Relaxed point defects in Na8ZrO6 (R-3)

Each is one defect in a periodic cell, named by the atoms that it adds and removes. Nearby atoms may have rearranged, and its site needn't be the most stable one. Unless it was free, the lattice is the bulk crystal's, which may come from another functional.

O in place of one Na atom (Na47O37Zr6, charge -1), loosely relaxed in r2SCAN:
90
Lattice="3.1305 9.0369 -5.6465 9.3915 1.8074 5.6465 9.3915 -1.8074 -5.6465" pbc="T T T"
O 14.107 7.095 -9.918
Na 10.259 7.191 -9.277
Na 12.605 5.632 -8.566
Na 14.406 7.055 -7.558
Na 7.913 7.09 -7.411
O 11.33 6.943 -7.296
O 10 7.655 -7.112
O 10.853 3.593 -6.885
O 16.524 7.4 -6.898
O 7.221 5.067 -6.839
O 13.649 5.076 -6.678
Na 10.173 5.538 -6.121
Zr 12.626 3.571 -5.674
Na 15.77 5.438 -5.726
Na 18.662 7.111 -5.564
Zr 15.715 9.029 -5.612
Na 9.448 1.698 -5.524
Na 12.754 6.944 -5.518
Na 5.523 7.095 -5.269
O 20.864 7.412 -4.793
O 8.47 -0.273 -4.595
Na 7.71 5.601 -4.593
O 11.178 8.985 -4.578
O 8.052 3.365 -4.451
O 11.563 1.985 -4.399
O 5.497 5.058 -4.433
O 11.709 5.185 -4.387
O 14.755 7.462 -4.374
O 8.46 7.661 -4.45
O 17.482 8.902 -4.392
O 14.315 3.44 -4.314
O 17.984 5.185 -4.348
Na 10.186 3.682 -3.77
Na 13.315 9.132 -3.752
Na 3.928 3.763 -3.673
Na 10.481 7.005 -3.711
Na 6.918 9.147 -3.684
Na 10.463 0.094 -3.551
Na 13.547 1.488 -3.575
Na 16.473 3.711 -3.646
Na 13.843 5.492 -3.615
Na 20.045 5.644 -3.578
Na 16.78 6.931 -3.554
Na 7.36 1.378 -3.549
Na 8.058 3.611 -2.152
Na 5.569 5.444 -2.19
Na 5.225 2.182 -2.067
Na 8.245 7.364 -2.137
Na 14.886 -0.171 -1.99
Na 11.469 2.086 -1.974
Na 17.787 2.115 -2.032
Na 1.915 3.433 -2.042
Na 14.4 3.358 -1.986
Na 11.708 5.275 -2.017
Na 14.578 7.417 -1.971
Na 11.248 8.838 -1.887
Na 18.05 5.293 -1.805
O 17.033 0.106 -1.413
Na 8.661 -0.021 -1.328
O 1.026 1.498 -1.277
O 10.194 3.844 -1.273
O 16.481 3.777 -1.294
O 4.04 3.881 -1.284
O 10.292 6.9 -1.308
O 13.406 9.228 -1.336
O 10.839 0.092 -1.189
O 4.496 0.224 -1.245
O 13.521 1.468 -1.204
O 7.192 1.689 -1.162
O 13.839 5.384 -1.224
O 7.581 5.49 -1.087
Na 15.759 1.718 -0.146
Na 3.062 1.938 -0.12
Na 9.324 2.101 -0.114
Na 12.434 7.21 -0.074
Zr 15.633 5.26 0.01
Zr 9.394 5.434 0.008
Zr 6.136 0.222 0.073
Na 12.579 3.594 0.137
Na 6.279 3.733 0.079
O 11.217 5.387 1.231
O 5.387 1.63 1.32
O 11.779 1.572 1.277
O 14.7 3.835 1.256
O 8.512 3.894 1.26
Na 13.905 1.9 2.019
Na 7.571 1.984 1.969
Na 10.548 3.332 1.992
Na 11.788 1.669 3.65
Zr 9.33 1.792 5.568

O in place of one Zr atom (Na48O37Zr5, charge -2), loosely relaxed in r2SCAN:
90
Lattice="3.1305 9.0369 -5.6465 9.3915 1.8074 5.6465 9.3915 -1.8074 -5.6465" pbc="T T T"
Na 10.173 7.585 -9.458
Na 14.468 7.061 -7.795
Na 11.61 5.835 -7.738
Na 8.238 7.084 -7.639
O 10.827 3.849 -6.986
O 7.354 5.067 -6.88
O 16.561 7.426 -6.857
O 10.343 7.527 -6.888
O 13.519 5.248 -6.761
Na 15.708 5.387 -5.756
Na 9.549 5.499 -5.81
Zr 12.595 3.702 -5.661
Na 6.554 7.228 -5.566
Na 12.654 7.297 -5.576
O 20.879 8.332 -5.634
Zr 15.596 9.022 -5.638
Na 18.414 7.147 -5.482
Na 9.385 1.956 -5.448
Na 4.046 7.124 -4.707
Na 10.475 -0.135 -4.483
O 11.585 2.171 -4.508
O 5.406 5.18 -4.517
O 20.5 7.502 -4.459
O 14.372 3.539 -4.39
O 8.025 3.582 -4.401
O 17.923 5.133 -4.403
O 11.716 5.21 -4.402
O 8.597 7.483 -4.421
O 14.769 7.493 -4.417
O 5.319 8.844 -4.391
O 8.361 0.188 -4.253
O 11.244 9.038 -4.336
O 17.337 9.056 -4.299
Na 13.558 1.52 -3.727
Na 3.921 3.754 -3.671
Na 10.172 3.753 -3.679
Na 20.005 5.527 -3.696
Na 7.537 5.602 -3.723
Na 13.843 5.589 -3.717
Na 16.767 6.929 -3.594
Na 10.614 7.003 -3.644
Na 7.258 9.146 -3.633
Na 13.396 9.138 -3.561
Na 7.176 1.717 -3.495
Na 16.602 3.538 -3.509
Na 11.36 1.866 -2.186
Na 5.392 5.575 -2.214
Na 8.687 0.008 -2.059
Na 14.404 3.394 -2.066
Na 11.793 5.196 -2.09
Na 14.775 7.369 -2.075
Na 8.383 7.486 -2.061
Na 14.808 -0.084 -2.017
Na 5.204 2.105 -1.953
Na 8.136 3.464 -1.955
Na 1.98 3.634 -2.017
Na 18.059 5.184 -1.925
Na 11.301 8.863 -1.869
O 13.405 8.757 -1.36
O 13.432 1.509 -1.309
O 1.068 1.912 -1.262
O 10.263 3.798 -1.334
O 4.086 3.954 -1.284
O 13.946 5.39 -1.327
O 7.592 5.521 -1.337
O 10.375 6.855 -1.306
O 10.732 -0.038 -1.168
O 7.243 1.575 -1.159
O 16.468 3.751 -1.178
O 4.577 0.072 -1.146
Na 1.616 -0.125 -0.947
Na 17.729 1.73 -0.822
O 16.571 -0.238 -0.743
Na 12.551 6.884 -0.32
Na 3.288 1.826 -0.179
Na 9.52 1.841 -0.1
Zr 9.408 5.382 -0.076
Zr 6.38 0.026 0.003
Na 6.236 3.803 0.009
Zr 15.657 5.383 -0.014
Na 15.216 2.01 0.136
Na 12.427 3.517 0.064
O 8.498 3.877 1.034
O 11.569 1.6 1.086
O 11.212 5.365 1.137
O 5.504 1.655 1.28
O 14.587 3.917 1.278
Na 7.592 2.079 1.838
Na 10.43 3.4 2.149
Na 13.371 1.941 2.305

O in place of one Zr atom (Na48O37Zr5, charge -4), loosely relaxed in r2SCAN:
90
Lattice="3.1305 9.0369 -5.6465 9.3915 1.8074 5.6465 9.3915 -1.8074 -5.6465" pbc="T T T"
Na 10.397 7.391 -9.894
Na 11.619 5.701 -7.839
Na 8.458 7.024 -7.76
Na 14.502 6.977 -7.764
O 10.47 7.442 -6.868
O 10.813 3.794 -6.845
O 7.313 5.197 -6.84
O 16.554 7.323 -6.813
O 13.55 5.184 -6.749
Na 6.327 7.393 -5.899
Na 15.779 5.22 -5.694
Na 9.693 5.63 -5.704
Zr 9.605 9.022 -5.677
Zr 6.287 3.597 -5.631
Zr 12.607 3.702 -5.609
Na 12.643 7.285 -5.58
Zr 15.53 9.012 -5.639
Na 9.464 2.117 -5.42
Na 18.481 7.141 -5.444
O 20.71 7.264 -4.455
O 11.353 9.078 -4.465
O 8.534 0.109 -4.356
O 11.578 2.268 -4.377
O 14.413 3.515 -4.364
O 5.376 5.133 -4.423
O 17.894 5.054 -4.369
Na 4.159 7.052 -4.439
O 8.754 7.468 -4.373
O 17.399 9.002 -4.385
Na 10.705 0.098 -4.262
O 8.024 3.599 -4.325
O 11.79 5.276 -4.344
O 14.702 7.526 -4.335
O 5.331 8.908 -4.343
Na 13.594 1.454 -3.874
Na 7.508 5.689 -3.856
Na 20.007 5.422 -3.683
Na 13.915 5.555 -3.65
Na 7.324 9.012 -3.656
Na 7.225 1.583 -3.593
Na 3.93 3.647 -3.63
Na 10.182 3.901 -3.629
Na 16.706 6.917 -3.62
Na 10.787 7.169 -3.488
Na 16.736 3.335 -3.352
Na 13.364 9.223 -3.373
Na 8.705 -0.114 -2.152
Na 14.606 -0.115 -2.097
Na 11.315 1.922 -2.132
Na 5.457 5.467 -2.143
O 16.117 1.383 -2.028
Na 14.535 3.278 -2.004
Na 8.14 3.442 -2.006
Na 11.842 5.195 -2.026
Na 8.451 7.426 -2.015
Na 14.689 7.395 -2.017
Na 5.21 2.062 -1.866
Na 2.007 3.582 -1.908
Na 18.086 5.416 -1.948
O 4.707 -0.066 -1.25
O 16.63 0.133 -1.274
O 7.298 1.517 -1.276
O 1.148 1.798 -1.251
O 10.279 3.8 -1.34
O 13.961 5.375 -1.297
O 7.639 5.481 -1.318
O 10.741 -0.094 -1.245
O 13.268 1.49 -1.245
O 4.099 3.945 -1.228
O 10.429 6.836 -1.231
O 13.478 8.902 -1.176
O 16.626 4.019 -1.142
Na 11.31 8.957 -1.143
Na 17.792 2.066 -0.92
Na 3.116 1.223 -0.35
Na 0.401 -0.002 -0.179
Na 12.59 6.926 -0.163
Na 9.427 1.742 -0.071
Na 15.174 1.835 0.036
Zr 9.443 5.292 -0.043
Na 12.428 3.435 0.08
Na 6.323 3.686 0.09
O 8.544 3.762 0.982
O 5.496 1.533 1.122
O 11.553 1.541 1.104
O 14.621 3.846 1.232
O 11.222 5.244 1.192
Na 7.567 1.985 2.033
Na 10.433 3.273 2.207
Na 13.389 1.833 2.298

O in place of one Zr atom (Na48O37Zr5, charge -1, atomic moments summing to 0.8 μB), loosely relaxed in r2SCAN:
90
Lattice="3.1305 9.0369 -5.6465 9.3915 1.8074 5.6465 9.3915 -1.8074 -5.6465" pbc="T T T"
Na 10.147 7.563 -9.416
Na 14.482 7.037 -7.78
Na 11.593 5.802 -7.7
Na 8.207 7.081 -7.645
O 10.802 3.826 -6.982
O 7.333 5.077 -6.885
O 10.321 7.521 -6.93
O 13.519 5.229 -6.753
O 16.565 7.439 -6.845
O 19.778 8.782 -6.416
Na 15.731 5.356 -5.754
Na 9.54 5.492 -5.811
Zr 12.585 3.682 -5.657
Na 12.656 7.296 -5.57
Zr 15.585 9.028 -5.634
Na 9.455 2.008 -5.518
Na 6.579 7.195 -5.524
Na 18.413 7.167 -5.486
O 20.918 8.508 -5.523
Na 4.07 7.098 -4.651
Na 10.498 -0.112 -4.492
O 11.588 2.14 -4.494
O 5.427 5.185 -4.512
O 20.551 7.501 -4.506
O 14.362 3.54 -4.398
O 8.048 3.55 -4.412
O 17.924 5.138 -4.421
O 11.72 5.203 -4.41
O 8.59 7.483 -4.424
O 14.745 7.522 -4.384
O 5.292 8.846 -4.378
O 8.359 0.175 -4.295
O 11.231 9.019 -4.346
O 17.348 9.063 -4.308
Na 13.577 1.524 -3.706
Na 10.189 3.745 -3.671
Na 3.937 3.751 -3.665
Na 19.996 5.54 -3.706
Na 7.573 5.571 -3.692
Na 13.851 5.593 -3.724
Na 10.598 6.982 -3.655
Na 16.739 6.928 -3.607
Na 7.243 9.158 -3.633
Na 13.373 9.152 -3.558
Na 7.199 1.704 -3.518
Na 16.596 3.544 -3.522
Na 11.367 1.863 -2.189
Na 5.399 5.56 -2.208
Na 8.695 -0.014 -2.052
Na 14.389 3.415 -2.073
Na 11.789 5.18 -2.107
Na 8.378 7.491 -2.06
Na 14.825 -0.068 -1.999
Na 5.212 2.099 -1.958
Na 1.987 3.626 -2.026
Na 18.036 5.203 -1.969
Na 14.737 7.39 -2.045
Na 8.139 3.45 -1.938
Na 11.262 8.852 -1.866
O 13.422 1.512 -1.306
O 10.267 3.788 -1.333
O 4.093 3.947 -1.28
O 13.937 5.415 -1.324
O 7.608 5.515 -1.327
O 10.379 6.848 -1.32
O 13.357 8.778 -1.309
O 10.73 -0.045 -1.184
O 7.253 1.54 -1.192
O 1.05 1.909 -1.244
O 16.465 3.757 -1.181
O 4.545 0.064 -1.142
Na 1.682 -0.109 -0.951
Na 17.695 1.787 -0.907
Na 12.509 6.843 -0.293
Na 3.326 1.878 -0.167
Na 9.549 1.838 -0.102
Zr 9.423 5.375 -0.083
Zr 6.36 0.006 -0.005
Na 6.233 3.819 0.009
Zr 15.657 5.395 -0.02
Na 15.153 2.013 0.12
Na 12.396 3.515 0.071
O 8.502 3.882 1.038
O 11.566 1.6 1.11
O 11.215 5.369 1.157
O 5.501 1.647 1.266
O 14.609 3.914 1.275
Na 7.588 2.073 1.771
Na 10.415 3.407 2.162
Na 13.377 1.943 2.308

O in place of one Zr atom (Na48O37Zr5, charge -3, atomic moments summing to 0.9 μB), loosely relaxed in r2SCAN:
90
Lattice="3.1305 9.0369 -5.6465 9.3915 1.8074 5.6465 9.3915 -1.8074 -5.6465" pbc="T T T"
O 11.584 5.803 -9.567
Na 8.558 7.105 -7.83
Na 14.426 7.113 -7.816
Na 11.63 5.825 -7.463
Na 11.437 1.723 -7.127
O 10.808 3.847 -6.859
O 7.404 5.201 -6.902
O 16.499 7.451 -6.879
O 10.492 7.518 -6.723
O 13.594 5.326 -6.635
Na 15.772 5.477 -5.767
Na 9.517 5.568 -5.744
Na 18.54 7.232 -5.689
Zr 12.641 3.785 -5.583
Na 6.749 7.097 -5.642
Na 12.691 7.432 -5.507
Na 9.261 2.039 -5.409
Na 10.749 0.078 -4.663
Na 4.244 6.964 -4.579
Na 19.682 9.264 -4.553
O 11.539 2.257 -4.508
O 5.448 5.132 -4.467
O 8.458 0.155 -4.434
O 7.975 3.549 -4.362
O 18.004 5.217 -4.431
O 11.758 5.283 -4.351
O 8.628 7.475 -4.357
O 5.211 8.844 -4.405
O 17.438 9.083 -4.441
O 14.394 3.58 -4.336
O 14.772 7.627 -4.333
O 11.311 9.114 -4.303
Na 13.523 1.501 -3.887
Na 7.218 9.188 -3.879
Na 10.154 3.842 -3.685
Na 7.56 5.576 -3.653
Na 13.906 5.681 -3.713
Na 16.809 7.025 -3.651
Na 16.625 3.652 -3.566
Na 10.666 7.072 -3.62
Na 7.046 1.571 -3.492
Na 3.996 3.615 -3.549
Na 20.136 5.448 -3.55
Na 13.429 9.324 -3.471
Na 8.711 -0.095 -2.228
Na 14.688 -0.06 -2.152
Na 11.28 1.905 -2.216
Na 5.414 5.647 -2.18
Na 14.377 3.445 -2.075
Na 11.814 5.193 -2.078
Na 8.375 7.532 -2.078
Na 8.086 3.44 -1.973
Na 18.084 5.344 -1.987
Na 14.778 7.515 -2.018
Na 11.285 8.992 -1.792
O 13.33 1.555 -1.381
O 10.231 3.809 -1.354
O 13.968 5.515 -1.394
O 10.391 6.85 -1.377
O 1.046 1.708 -1.342
O 16.512 3.915 -1.292
O 7.596 5.548 -1.307
O 4.657 -0.127 -1.172
O 10.706 0.009 -1.158
O 16.614 0.094 -1.244
O 7.246 1.513 -1.223
Na 17.687 2.009 -1.223
O 4.141 4.13 -1.245
O 13.478 9.033 -1.239
Na 2.386 0.028 -1.053
Na 4.808 2.058 -1.001
Na 12.53 6.864 -0.28
Na 15.263 1.932 -0.152
Na 9.431 1.836 -0.07
Zr 9.463 5.418 -0.088
Zr 6.505 0.012 0.018
Zr 12.458 0.058 -0.016
Na 12.422 3.498 0.025
Na 6.352 3.927 0.038
Zr 15.653 5.398 -0.04
O 11.404 8.675 0.518
O 8.505 3.923 1.049
O 14.602 3.88 1.018
O 11.663 1.651 1.129
O 11.263 5.338 1.069
O 5.546 1.674 1.154
Na 7.554 2.132 2.103
Na 10.477 3.435 2.107
Na 13.616 2.013 2.203
Na 9.366 1.809 5.519

Na in place of one O atom (Na49O35Zr6, charge +1), loosely relaxed in r2SCAN:
90
Lattice="3.1305 9.0369 -5.6465 9.3915 1.8074 5.6465 9.3915 -1.8074 -5.6465" pbc="T T T"
O 11.657 5.671 -10.018
Na 10.282 7.459 -9.233
Na 8.083 7.014 -7.738
Na 11.416 5.749 -7.573
Na 14.249 7.171 -7.647
O 10.711 3.716 -6.887
O 16.462 7.511 -6.917
O 13.474 5.161 -6.83
O 10.088 7.413 -6.824
Na 15.618 5.666 -5.879
Na 9.222 5.403 -5.788
Na 8.329 0.378 -5.679
Zr 6.283 3.622 -5.622
Zr 12.476 3.601 -5.61
Zr 9.209 8.902 -5.588
Na 9.516 2.451 -5.481
Na 6.345 7.083 -5.516
Na 12.554 7.043 -5.444
Na 18.933 7.336 -5.448
O 14.747 7.459 -4.456
O 11.156 8.834 -4.482
O 5.309 2.113 -4.363
O 11.505 2.126 -4.416
O 14.276 3.392 -4.442
Na 16.478 3.644 -4.404
O 8.037 3.682 -4.41
O 11.741 5.145 -4.359
O 5.436 5.189 -4.423
O 18.097 5.239 -4.43
O 4.902 8.912 -4.433
O 17.487 8.994 -4.431
O 8.357 7.455 -4.312
Na 13.304 9.073 -3.807
Na 13.922 5.471 -3.693
Na 10.427 6.854 -3.695
Na 16.799 6.938 -3.726
Na 10.503 0.184 -3.6
Na 13.456 1.415 -3.563
Na 3.963 3.768 -3.577
Na 20.15 5.612 -3.557
Na 6.962 9.076 -3.559
Na 10.101 3.839 -3.468
Na 7.491 5.554 -3.453
Na 4.261 6.88 -3.52
Na 7.31 1.815 -3.312
Na 17.626 1.916 -2.356
Na 11.179 8.932 -2.168
Na 11.504 2.155 -2.084
Na 14.581 3.415 -2.112
Na 17.911 5.189 -2.15
Na 11.88 5.341 -2.058
Na 14.621 7.417 -2.087
Na 14.961 -0.105 -1.974
Na 5.032 1.978 -2.003
Na 1.785 3.421 -1.893
Na 8.392 7.584 -1.919
Na 5.502 5.284 -1.76
Na 8.548 0.022 -1.379
O 13.348 9.1 -1.352
O 13.479 1.54 -1.262
Na 8.133 3.464 -1.317
O 13.949 5.414 -1.275
O 16.612 6.871 -1.308
O 10.469 6.965 -1.3
O 4.361 -0.038 -1.193
O 10.785 0.177 -1.167
O 3.895 3.787 -1.241
O 10.387 3.93 -1.23
O 16.59 3.727 -1.139
O 7.647 5.618 -1.12
O 17.047 0.087 -1.026
O 6.968 1.594 -0.978
Na 2.954 1.639 -0.063
Na 12.611 7.147 -0.137
Zr 12.66 10.488 -0.091
Zr 12.568 0.017 -0.029
Na 15.263 1.92 -0.015
Na 9.923 2.028 -0.042
Zr 9.615 5.544 -0.018
Na 5.695 3.313 0.107
Na 12.66 3.719 0.072
O 8.629 3.848 1.07
O 11.739 1.592 1.293
Na 7.529 1.939 1.324
O 11.278 5.419 1.264
O 5.312 1.473 1.372
Na 10.596 3.407 2.04
Na 13.814 1.95 2.066
Na 11.712 1.576 3.59
O 10.25 3.216 4.425

Na in place of one O atom (Na49O35Zr6, charge +3), loosely relaxed in r2SCAN:
90
Lattice="3.1305 9.0369 -5.6465 9.3915 1.8074 5.6465 9.3915 -1.8074 -5.6465" pbc="T T T"
O 11.683 5.664 -10.03
O 14.116 7.24 -9.982
Na 10.219 7.303 -9.445
Na 8.087 6.996 -7.773
Na 11.471 5.788 -7.674
Na 14.247 7.143 -7.506
O 10.15 7.539 -7.062
O 10.748 3.793 -6.987
O 16.438 7.512 -6.962
O 7.307 5.004 -6.796
O 13.454 5.133 -6.789
Na 9.387 5.676 -5.852
Na 15.63 5.651 -5.87
Zr 12.428 3.608 -5.658
Na 9.283 3.09 -5.61
Na 6.406 6.954 -5.566
Zr 9.175 8.941 -5.634
Na 9.194 0.795 -5.534
Zr 6.263 3.576 -5.479
Na 18.947 7.181 -5.521
Na 12.534 6.965 -5.382
O 11.221 2.053 -4.521
Na 16.406 3.597 -4.5
O 18.024 5.235 -4.458
O 14.73 7.441 -4.481
O 11.125 8.827 -4.496
O 17.478 8.994 -4.456
O 14.183 3.362 -4.401
O 11.658 5.124 -4.357
O 5.428 5.178 -4.365
O 8.387 7.431 -4.404
O 5.27 2.065 -4.307
O 7.912 3.536 -4.049
Na 16.792 6.958 -3.807
Na 13.304 9.057 -3.838
Na 13.876 5.432 -3.683
Na 13.402 1.415 -3.634
Na 20.103 5.609 -3.592
Na 10.407 6.869 -3.606
Na 6.918 9.032 -3.61
Na 3.902 3.771 -3.541
Na 7.514 5.574 -3.454
Na 4.267 6.901 -3.497
Na 10.774 0.191 -3.403
Na 10.09 3.811 -3.426
Na 7.187 1.633 -3.277
Na 17.78 5.12 -2.254
Na 17.621 1.891 -2.203
Na 11.174 8.927 -2.194
Na 14.687 3.391 -2.066
Na 14.682 7.327 -2.063
Na 14.959 -0.135 -2.021
Na 4.963 1.988 -1.977
Na 11.576 2.264 -2.048
Na 11.878 5.364 -2.007
Na 1.743 3.444 -1.899
Na 8.349 7.561 -1.916
Na 5.49 5.261 -1.83
Na 8.083 3.496 -1.585
O 13.365 9.031 -1.373
O 13.531 1.518 -1.298
O 10.431 7.003 -1.259
O 4.334 -0.067 -1.21
O 10.774 0.241 -1.206
O 3.85 3.791 -1.209
O 10.354 3.953 -1.229
O 14.005 5.351 -1.213
Na 8.597 0.044 -1.11
O 7.607 5.607 -1.118
O 6.983 1.596 -1.039
O 16.786 3.668 -0.854
O 17.044 0.137 -0.821
Zr 12.679 10.438 -0.163
Na 2.933 1.613 -0.125
Na 15.432 1.85 -0.093
Na 12.579 7.127 -0.103
Zr 12.593 0.049 -0.05
Na 9.914 2.119 -0.038
Zr 9.568 5.505 0.006
Na 5.7 3.341 0.07
Na 12.678 3.72 0.098
O 11.731 1.584 1.233
Na 7.532 1.971 1.244
O 8.616 3.875 1.16
O 5.281 1.456 1.292
O 11.256 5.415 1.261
Na 13.786 1.935 2.024
Na 10.598 3.4 2.054
Na 11.728 1.497 3.503
O 10.307 3.099 4.372

Na in place of one O atom (Na49O35Zr6, charge +2, atomic moments summing to 0.3 μB), loosely relaxed in r2SCAN:
90
Lattice="3.1305 9.0369 -5.6465 9.3915 1.8074 5.6465 9.3915 -1.8074 -5.6465" pbc="T T T"
O 11.661 5.72 -9.984
Na 10.244 7.426 -9.261
Na 8.059 7.004 -7.735
Na 11.416 5.743 -7.561
Na 14.26 7.157 -7.61
O 10.713 3.72 -6.899
O 10.094 7.443 -6.9
O 16.467 7.52 -6.925
O 13.471 5.151 -6.811
Na 15.63 5.67 -5.885
Na 9.226 5.414 -5.801
Na 8.372 0.37 -5.681
Zr 6.291 3.609 -5.613
Zr 12.463 3.595 -5.612
Zr 9.197 8.898 -5.607
Na 9.51 2.505 -5.518
Na 6.349 7.051 -5.513
Na 18.931 7.315 -5.457
Na 12.563 7.009 -5.422
O 14.742 7.465 -4.479
O 11.149 8.826 -4.498
O 11.46 2.107 -4.412
O 14.261 3.382 -4.438
O 8.04 3.646 -4.369
Na 16.466 3.639 -4.439
O 11.74 5.144 -4.357
O 5.44 5.18 -4.417
O 18.092 5.245 -4.432
O 4.846 8.951 -4.394
O 17.484 9.008 -4.435
O 5.319 2.078 -4.345
O 8.361 7.448 -4.343
Na 13.297 9.067 -3.821
Na 13.927 5.466 -3.695
Na 10.425 6.855 -3.683
Na 16.793 6.945 -3.742
Na 10.55 0.197 -3.562
Na 13.451 1.406 -3.575
Na 3.972 3.758 -3.563
Na 20.155 5.62 -3.557
Na 6.955 9.077 -3.565
Na 10.108 3.853 -3.464
Na 4.259 6.877 -3.493
Na 7.5 5.548 -3.45
Na 7.284 1.832 -3.279
Na 17.616 1.91 -2.362
Na 17.894 5.179 -2.171
Na 11.165 8.943 -2.187
Na 11.546 2.202 -2.084
Na 14.609 3.408 -2.122
Na 11.884 5.348 -2.06
Na 14.615 7.401 -2.099
Na 14.975 -0.094 -1.978
Na 5.002 1.971 -1.982
Na 1.782 3.423 -1.897
Na 8.389 7.586 -1.935
Na 5.506 5.28 -1.761
Na 8.563 0.022 -1.275
O 13.493 1.536 -1.273
Na 8.131 3.486 -1.314
O 13.965 5.393 -1.266
O 16.606 6.856 -1.293
O 10.473 6.988 -1.292
O 13.343 9.084 -1.344
O 4.336 -0.047 -1.186
O 10.782 0.201 -1.218
O 3.886 3.783 -1.228
O 10.383 3.949 -1.239
O 16.615 3.704 -1.094
O 7.648 5.631 -1.124
O 6.981 1.596 -1.019
O 17.05 0.117 -0.941
Na 2.94 1.642 -0.07
Na 9.96 2.069 -0.06
Na 12.622 7.098 -0.128
Zr 12.668 10.471 -0.103
Zr 12.577 0.031 -0.042
Na 15.249 1.932 -0.014
Zr 9.619 5.559 -0.016
Na 5.688 3.309 0.101
Na 12.671 3.726 0.072
O 8.633 3.853 1.073
O 11.726 1.588 1.28
Na 7.554 1.939 1.27
O 11.288 5.423 1.263
O 5.329 1.459 1.351
Na 10.599 3.414 2.034
Na 13.784 1.946 2.071
Na 11.703 1.566 3.566
O 10.237 3.207 4.459

Na in place of one Zr atom (Na49O36Zr5, charge -3), loosely relaxed in r2SCAN:
90
Lattice="3.1305 9.0369 -5.6465 9.3915 1.8074 5.6465 9.3915 -1.8074 -5.6465" pbc="T T T"
Na 10.338 7.385 -9.576
Na 11.577 5.684 -7.82
Na 14.421 7.067 -7.776
Na 8.266 7.054 -7.739
O 10.336 7.488 -6.957
O 10.763 3.765 -6.85
O 7.314 5.122 -6.875
O 16.483 7.424 -6.787
O 13.488 5.227 -6.707
Na 9.582 5.581 -5.771
Na 15.68 5.34 -5.717
Zr 6.262 3.61 -5.644
Zr 12.537 3.705 -5.608
Na 6.558 7.276 -5.582
Na 12.566 7.265 -5.612
Zr 15.53 9.023 -5.564
Na 18.597 7.44 -5.522
Na 9.401 2.054 -5.449
Na 10.634 0.066 -4.45
Na 4.194 7.087 -4.542
O 11.235 9.061 -4.525
O 8.462 0.077 -4.406
O 11.542 2.214 -4.399
O 8.014 3.573 -4.371
O 17.862 5.08 -4.413
O 5.439 5.176 -4.45
O 20.762 7.294 -4.412
O 8.615 7.485 -4.426
O 5.337 8.943 -4.366
O 17.386 9.023 -4.364
O 14.343 3.539 -4.335
O 11.696 5.271 -4.348
O 14.703 7.513 -4.339
Na 13.534 1.529 -3.756
Na 3.891 3.748 -3.68
Na 19.95 5.477 -3.701
Na 7.562 5.618 -3.688
Na 13.825 5.598 -3.659
Na 16.748 6.912 -3.675
Na 7.205 1.594 -3.636
Na 10.153 3.83 -3.627
Na 7.296 9.082 -3.582
Na 16.542 3.507 -3.5
Na 10.63 7.15 -3.525
Na 13.233 9.101 -3.501
Na 8.69 -0.063 -2.155
Na 5.376 5.538 -2.156
Na 14.624 -0.043 -2.064
Na 11.287 1.887 -2.125
Na 5.17 2.131 -1.966
Na 8.089 3.439 -1.987
Na 14.354 3.418 -1.962
Na 11.766 5.204 -2.021
Na 18.026 5.295 -1.966
Na 14.711 7.447 -2.013
Na 1.966 3.559 -1.936
Na 8.379 7.509 -1.898
O 4.54 0.014 -1.286
O 16.585 0.093 -1.283
O 7.215 1.518 -1.312
O 10.217 3.771 -1.297
O 7.574 5.5 -1.316
O 13.905 5.467 -1.277
O 10.366 6.813 -1.25
O 13.3 1.55 -1.221
O 1.155 1.739 -1.236
O 16.479 3.864 -1.206
O 4.055 3.968 -1.234
Na 11.278 8.961 -1.221
O 13.449 8.962 -1.247
O 10.688 -0.025 -1.119
Na 17.725 1.954 -1.118
Na 12.509 6.986 -0.2
Zr 6.393 0.017 -0.069
Na 3.325 1.582 -0.123
Na 15.369 1.768 -0.069
Na 9.353 1.774 -0.039
Zr 9.369 5.33 -0.023
Na 12.337 3.457 0.121
Na 6.24 3.71 0.065
O 5.43 1.619 1.135
O 8.423 3.805 1.064
O 14.599 3.915 1.232
O 11.155 5.275 1.2
O 11.58 1.556 1.309
Na 7.493 1.965 2.125
Na 13.652 1.984 2.091
Na 10.338 3.356 2.171
Na 11.579 1.652 3.926
Na 9.384 1.805 5.641
